Relaxed crystal structures

SbI3Br2Cl6 (P-1), relaxed in optB86b-vdW:
{"group": "P-1", "cell": {"a": 7.176, "b": 7.22, "c": 7.696, "alpha": 87.86, "beta": 83.4, "gamma": 81.55}, "sites": [["Sb", "1a", 0, 0, 0], ["I", "1g", 0, 0.5, 0.5], ["I", "2i", 0.3355, 0.2695, 0.326], ["Br", "2i", 0.4868, 0.7518, 0.4052], ["Cl", "2i", 0.0982, 0.973, 0.6951], ["Cl", "2i", 0.1597, 0.2812, 0.0034], ["Cl", "2i", 0.2882, 0.7983, 0.0578]]}

CaPb2O2Cl2 (C2/m), relaxed in optB86b-vdW:
{"group": "C2/m", "cell": {"a": 12.859, "b": 3.842, "c": 7.774, "beta": 124.65}, "sites": [["Ca", "2a", 0, 0, 0], ["Pb", "4i", 0.1822, 0, 0.7615], ["O", "4i", 0.1962, 0, 0.0712], ["Cl", "4i", 0.4321, 0, 0.7011]]}

CsICl2 (R-3m), relaxed in optB86b-vdW:
{"group": "R-3m", "cell": {"a": 6.228, "c": 12.312}, "sites": [["Cs", "3a", 0, 0, 0], ["I", "3b", 0, 0, 0.5], ["Cl", "6c", 0, 0, 0.2911]]}

Na2TlCl3 (Pmc21), relaxed in optB86b-vdW:
{"group": "Pmc2_1", "cell": {"a": 3.894, "b": 11.045, "c": 7.106}, "sites": [["Na", "2a", 0, 0.2144, 0], ["Na", "2b", 0.5, 0.491, 0.4921], ["Tl", "2a", 0, 0.1431, 0.5038], ["Cl", "2a", 0, 0.3987, 0.7453], ["Cl", "2b", 0.5, 0.0691, 0.8398], ["Cl", "2b", 0.5, 0.3026, 0.2342]]}

Na2TlCl3 (P-3m1), relaxed in optB86b-vdW:
{"group": "P-3m1", "cell": {"a": 4.082, "c": 10.511}, "sites": [["Tl", "1a", 0, 0, 0], ["Na", "2d", "1/3", "2/3", 0.6506], ["Cl", "2d", "1/3", "2/3", 0.2016], ["Cl", "1b", 0, 0, 0.5]]}

Rb2PtCl2F4 (I4/mmm), relaxed in optB86b-vdW:
{"group": "I4/mmm", "cell": {"a": 6.675, "c": 8.134}, "sites": [["Rb", "4d", 0, 0.5, 0.25], ["Pt", "2a", 0, 0, 0], ["Cl", "4e", 0, 0, 0.2853], ["F", "8h", 0.2089, 0.2089, 0]]}
